Relaxed structures: C2/c Ta2O5(100) on P-31m BaSb2O6(10-11)

3 cells of Ta2O5(100) on 2 of BaSb2O6(10-11), with [001] along [1-210]; the film is strained by +1.6% and −3.6% in the plane and +0.7% along its normal. The learned potential PET-MAD placed the film on the substrate, for up to three pairs of terminations. DFT then relaxed up to 6 Å on each side of the interface, with the rest of the substrate held and the rest of the film rigid, and the same atoms of each slab alone.

The interface (12 Ba, 162 O, 24 Sb and 36 Ta atoms), relaxed in r2SCAN+rVV10:
234
Lattice="5.3134 0 0 0 14.7421 0 0 0 53.76" pbc="T T F"
O 0.386 1.651 7.338
O 3.043 9.022 7.338
O 1.589 4.401 7.375
O 4.246 11.772 7.375
Sb 0.043 3.341 8.05
O 4.321 5.062 8.083
Sb 2.7 10.712 8.05
O 1.664 12.433 8.083
Ba 2.535 0.346 8.371
Ba 5.192 7.717 8.371
O 3.631 2.744 8.885
O 0.975 10.115 8.885
Sb 2.652 4.484 9.036
Sb 5.309 11.855 9.036
O 2.048 6.346 9.49
O 4.705 13.717 9.49
O 1.058 3.458 9.722
O 3.714 10.829 9.722
O 1.651 0.095 10.886
O 3.307 4.647 10.924
O 4.308 7.466 10.886
O 0.65 12.018 10.924
Sb 2.656 6.458 11.407
Sb 5.312 13.829 11.407
O 4.298 0.771 11.742
O 1.642 8.143 11.742
Ba 5.271 3.263 12.087
Ba 2.615 10.634 12.087
O 1.021 5.729 12.308
O 3.678 13.1 12.308
Sb 2.657 0.045 12.623
Sb 0 7.416 12.623
O 2.042 1.878 13.122
O 3.678 6.394 13.14
O 4.699 9.249 13.122
O 1.021 13.765 13.14
O 3.271 0.127 14.521
O 4.292 2.982 14.504
O 0.615 7.498 14.521
O 1.636 10.353 14.504
Sb 2.657 1.96 15.02
Sb 0 9.331 15.02
O 1.636 3.647 15.335
O 4.292 11.018 15.335
Ba 2.657 6.124 15.619
Ba 0 13.495 15.619
O 1.021 1.231 15.903
O 3.678 8.602 15.903
Sb 0 2.917 16.218
Sb 2.657 10.289 16.218
O 3.678 1.896 16.735
O 4.699 4.751 16.717
O 1.021 9.267 16.735
O 2.042 12.122 16.717
O 0.615 3 18.116
O 1.636 5.854 18.098
O 3.271 10.371 18.116
O 4.292 13.226 18.098
Sb 0 4.833 18.615
Sb 2.657 12.204 18.615
O 4.292 6.519 18.93
O 1.636 13.89 18.93
Ba 2.657 1.626 19.214
Ba 0 8.997 19.214
O 3.678 4.104 19.498
O 1.021 11.475 19.498
Sb 2.657 5.79 19.813
Sb 0 13.161 19.813
O 4.699 0.252 20.312
O 1.021 4.768 20.329
O 2.042 7.623 20.312
O 3.678 12.139 20.329
O 1.636 1.356 21.693
O 3.271 5.872 21.711
O 4.292 8.727 21.693
O 0.615 13.243 21.711
Sb 0 0.334 22.209
Sb 2.657 7.705 22.209
O 4.298 2.013 22.517
O 1.639 9.402 22.561
Ba 5.303 4.536 22.797
Ba 2.628 11.911 22.867
O 1.036 7.004 23.135
O 3.707 14.367 23.171
Sb 2.66 1.303 23.401
Sb 5.308 8.677 23.426
O 2.004 3.127 23.723
O 1.039 0.267 23.923
O 3.689 7.625 23.916
O 4.612 10.47 23.886
O 4.142 4.259 25.169
O 3.204 1.55 25.346
O 1.376 11.796 25.313
O 0.51 8.822 25.382
Sb 2.445 3.37 25.624
O 1.31 4.945 25.613
Sb 5.103 10.636 25.814
O 4.066 12.312 25.813
Ba 2.661 7.21 26.33
Ba 5.205 14.639 26.325
O 0.823 2.579 26.499
O 3.415 10.087 26.805
Sb 5.154 4.255 26.882
Sb 2.479 11.859 26.949
O 2.514 13.829 27.278
O 3.164 4.184 27.387
O 5.266 6.054 27.485
O 0.771 10.795 27.524
O 4.768 12.885 28.698
O 4.934 3.289 28.753
O 1.988 7.597 28.765
O 4.57 8.138 28.82
O 4.273 0.692 29.023
O 2.119 2.43 28.986
O 2.261 12.094 28.951
Ta 3.131 13.912 29.291
Ta 0.322 6.695 29.402
Ta 3.071 4.069 29.528
O 1.529 5.069 29.523
Ta 0.534 1.737 29.632
Ta 0.379 11.432 29.576
O 1.481 0.063 29.699
Ta 3.02 8.871 29.779
O 4.122 10.463 29.811
O 4.15 5.592 29.897
O 1.454 9.865 29.994
O 3.374 13.398 31.161
O 3.276 3.358 31.309
O 0.657 7.188 31.273
O 0.647 12.173 31.322
O 0.528 2.31 31.389
O 3.288 8.138 31.458
O 5.219 0.058 32.708
O 2.559 0.726 32.678
O 5.21 4.98 32.687
O 2.545 5.607 32.683
O 5.213 9.891 32.68
O 2.561 10.539 32.665
Ta 3.663 4.051 33.041
Ta 1.004 6.568 33.014
Ta 1.009 11.475 33.047
Ta 3.655 13.866 32.976
Ta 1.018 1.627 33.131
Ta 3.677 8.978 33.134
O 4.568 2.466 33.886
O 1.919 3.216 33.882
O 4.586 7.382 33.885
O 1.911 8.141 33.89
O 4.563 12.293 33.853
O 1.929 13.055 33.851
O 3.588 0.018 34.998
O 0.938 0.76 35.003
O 3.588 4.932 34.998
O 0.938 5.674 35.003
O 3.588 9.846 34.998
O 0.938 10.588 35.003
Ta 4.5 1.605 35.815
Ta 1.854 4.111 35.823
Ta 4.5 6.519 35.815
Ta 1.854 9.025 35.823
Ta 4.5 11.433 35.815
Ta 1.854 13.94 35.823
O 2.967 2.536 36.206
O 0.317 3.153 36.199
O 2.967 7.45 36.206
O 0.317 8.067 36.199
O 2.967 12.364 36.206
O 0.317 12.981 36.199
O 4.834 0.898 37.561
O 2.213 4.792 37.565
O 4.834 5.812 37.561
O 2.213 9.706 37.565
O 4.834 10.726 37.561
O 2.213 14.62 37.565
O 1.428 2.532 38.926
O 4.089 3.154 38.918
O 1.428 7.446 38.926
O 4.089 8.068 38.918
O 1.428 12.36 38.926
O 4.089 12.982 38.918
Ta 5.201 1.578 39.3
Ta 2.556 4.083 39.307
Ta 5.201 6.492 39.3
Ta 2.556 8.997 39.307
Ta 5.201 11.407 39.3
Ta 2.556 13.911 39.307
O 0.803 0.012 40.123
O 3.466 0.755 40.126
O 0.803 4.926 40.123
O 3.466 5.669 40.126
O 0.803 9.84 40.123
O 3.466 10.583 40.126
O 5.117 2.475 41.243
O 2.466 3.217 41.248
O 5.117 7.389 41.243
O 2.466 8.131 41.248
O 5.117 12.303 41.243
O 2.466 13.045 41.248
Ta 3.374 1.634 42.064
Ta 0.714 4.054 42.059
Ta 3.374 6.548 42.064
Ta 0.714 8.968 42.059
Ta 3.374 11.462 42.064
Ta 0.714 13.882 42.059
O 1.822 0.718 42.443
O 1.822 5.632 42.443
O 1.822 10.546 42.443
O 4.48 0.057 42.452
O 4.48 4.971 42.452
O 4.48 9.885 42.452
O 3.749 2.297 43.801
O 1.093 3.39 43.798
O 3.749 7.211 43.801
O 1.093 8.305 43.798
O 3.749 12.125 43.801
O 1.093 13.219 43.798
Ta 3.866 1.737 45.606
Ta 1.21 3.947 45.605
Ta 3.866 6.651 45.606
Ta 1.21 8.861 45.605
Ta 3.866 11.565 45.606
Ta 1.21 13.775 45.605
O 2.771 0.166 45.666
O 0.114 0.601 45.668
O 2.771 5.08 45.666
O 0.114 5.515 45.668
O 2.771 9.994 45.666
O 0.114 10.429 45.668
O 2.361 2.627 46.406
O 5.019 3.053 46.407
O 2.361 7.541 46.406
O 5.019 7.967 46.407
O 2.361 12.455 46.406
O 5.019 12.881 46.407

The strained slab of C2/c Ta2O5(100) alone (90 O and 36 Ta atoms), relaxed in r2SCAN+rVV10:
126
Lattice="5.3134 0 0 0 14.7421 0 0 0 32" pbc="T T F"
O 1.928 3.012 7.122
O 4.588 12.654 7.055
O 1.958 7.547 7.244
O 4.588 2.722 7.362
O 4.609 7.997 7.377
O 1.929 12.669 7.42
O 4.482 5.376 7.582
O 2.25 0.541 7.739
O 1.596 10.054 7.726
Ta 0.715 1.731 8.037
Ta 3.244 3.989 8.024
Ta 0.505 11.556 8.045
Ta 3.352 13.782 8.021
Ta 0.563 6.633 8.072
Ta 3.15 8.901 8.1
O 4.916 0.219 8.211
O 4.233 10.43 8.36
O 1.815 5.236 8.459
O 0.78 2.305 9.832
O 3.41 3.413 9.834
O 3.311 13.256 9.84
O 0.512 7.229 9.878
O 3.152 8.293 9.889
O 0.656 12.111 9.855
O 5.211 0.076 11.228
O 2.559 0.723 11.24
O 2.55 5.643 11.223
O 5.207 9.882 11.227
O 2.557 10.557 11.236
O 5.218 4.981 11.251
Ta 1.003 1.648 11.606
Ta 3.655 4.064 11.594
Ta 0.997 6.567 11.598
Ta 3.651 8.971 11.606
Ta 1 11.473 11.605
Ta 3.656 13.89 11.598
O 4.573 2.471 12.409
O 1.919 3.231 12.412
O 4.558 7.388 12.424
O 1.903 8.145 12.429
O 4.566 12.301 12.412
O 1.913 13.059 12.415
O 3.581 0.024 13.54
O 0.931 0.766 13.545
O 3.581 4.938 13.54
O 0.931 5.68 13.545
O 3.581 9.852 13.54
O 0.931 10.595 13.545
Ta 4.492 1.611 14.357
Ta 1.847 4.117 14.365
Ta 4.492 6.525 14.357
Ta 1.847 9.031 14.365
Ta 4.492 11.439 14.357
Ta 1.847 13.946 14.365
O 2.96 2.542 14.748
O 0.31 3.159 14.741
O 2.96 7.456 14.748
O 0.31 8.073 14.741
O 2.96 12.37 14.748
O 0.31 12.988 14.741
O 4.827 0.904 16.103
O 2.206 4.798 16.108
O 4.827 5.818 16.103
O 2.206 9.712 16.108
O 4.827 10.732 16.103
O 2.206 14.626 16.108
O 1.421 2.538 17.468
O 4.082 3.16 17.46
O 1.421 7.452 17.468
O 4.082 8.074 17.46
O 1.421 12.366 17.468
O 4.082 12.988 17.46
Ta 5.194 1.585 17.842
Ta 2.549 4.089 17.849
Ta 5.194 6.498 17.842
Ta 2.549 9.003 17.849
Ta 5.194 11.413 17.842
Ta 2.549 13.917 17.849
O 0.795 0.018 18.665
O 3.459 0.761 18.668
O 0.795 4.932 18.665
O 3.459 5.675 18.668
O 0.795 9.846 18.665
O 3.459 10.589 18.668
O 5.109 2.481 19.785
O 2.459 3.223 19.79
O 5.109 7.395 19.785
O 2.459 8.137 19.79
O 5.109 12.309 19.785
O 2.459 13.052 19.79
Ta 3.367 1.64 20.606
Ta 0.707 4.06 20.602
Ta 3.367 6.554 20.606
Ta 0.707 8.974 20.602
Ta 3.367 11.468 20.606
Ta 0.707 13.888 20.602
O 4.472 0.063 20.994
O 1.815 0.724 20.985
O 4.472 4.977 20.994
O 1.815 5.638 20.985
O 4.472 9.891 20.994
O 1.815 10.552 20.985
O 3.742 2.303 22.343
O 1.086 3.397 22.34
O 3.742 7.217 22.343
O 1.086 8.311 22.34
O 3.742 12.131 22.343
O 1.086 13.225 22.34
Ta 3.859 1.743 24.149
Ta 1.203 3.953 24.147
Ta 3.859 6.657 24.149
Ta 1.203 8.867 24.147
Ta 3.859 11.571 24.149
Ta 1.203 13.781 24.147
O 2.763 0.172 24.208
O 0.107 0.607 24.21
O 2.763 5.086 24.208
O 0.107 5.521 24.21
O 2.763 10 24.208
O 0.107 10.435 24.21
O 2.353 2.633 24.948
O 5.012 3.059 24.95
O 2.353 7.547 24.948
O 5.012 7.973 24.95
O 2.353 12.461 24.948
O 5.012 12.887 24.95
